Relaxed crystal structures

SrPd3As2 (C2/m), relaxed in r2SCAN:
{"group": "C2/m", "cell": {"a": 17.054, "b": 4.116, "c": 10.192, "beta": 108.65}, "sites": [["Sr", "2a", 0, 0, 0], ["Sr", "4i", 0.1516, 0, 0.6965], ["Pd", "2d", 0, 0.5, 0.5], ["Pd", "4i", 0.0504, 0, 0.3259], ["Pd", "4i", 0.2244, 0, 0.3931], ["Pd", "4i", 0.3189, 0, 0.0342], ["Pd", "4i", 0.3664, 0, 0.7941], ["As", "4i", 0.2016, 0, 0.132], ["As", "4i", 0.3654, 0, 0.551], ["As", "4i", 0.4639, 0, 0.2253]]}

SrRh2As2 (I4/mmm), relaxed in r2SCAN:
{"group": "I4/mmm", "cell": {"a": 4.044, "c": 12.202}, "sites": [["Sr", "2a", 0, 0, 0], ["Rh", "4d", 0, 0.5, 0.25], ["As", "4e", 0, 0, 0.3629]]}

SrFe2As2 (I4/mmm), relaxed in r2SCAN:
{"group": "I4/mmm", "cell": {"a": 3.973, "c": 12.663}, "sites": [["Sr", "2a", 0, 0, 0], ["Fe", "4d", 0, 0.5, 0.25], ["As", "4e", 0, 0, 0.3611]]}

SrCu4As2 (R-3m), relaxed in r2SCAN:
{"group": "R-3m", "cell": {"a": 4.159, "c": 23.598}, "sites": [["Sr", "3a", 0, 0, 0], ["Cu", "6c", 0, 0, 0.1447], ["Cu", "6c", 0, 0, 0.4412], ["As", "6c", 0, 0, 0.2476]]}

SrPd5As3 (Cmcm), relaxed in r2SCAN:
{"group": "Cmcm", "cell": {"a": 3.955, "b": 13.101, "c": 12.865}, "sites": [["Sr", "4c", 0, 0.1528, 0.25], ["Pd", "4a", 0, 0, 0], ["Pd", "8f", 0, 0.2035, 0.5723], ["Pd", "8f", 0, 0.4453, 0.1453], ["As", "4c", 0, 0.8773, 0.25], ["As", "8f", 0, 0.3837, 0.5433]]}
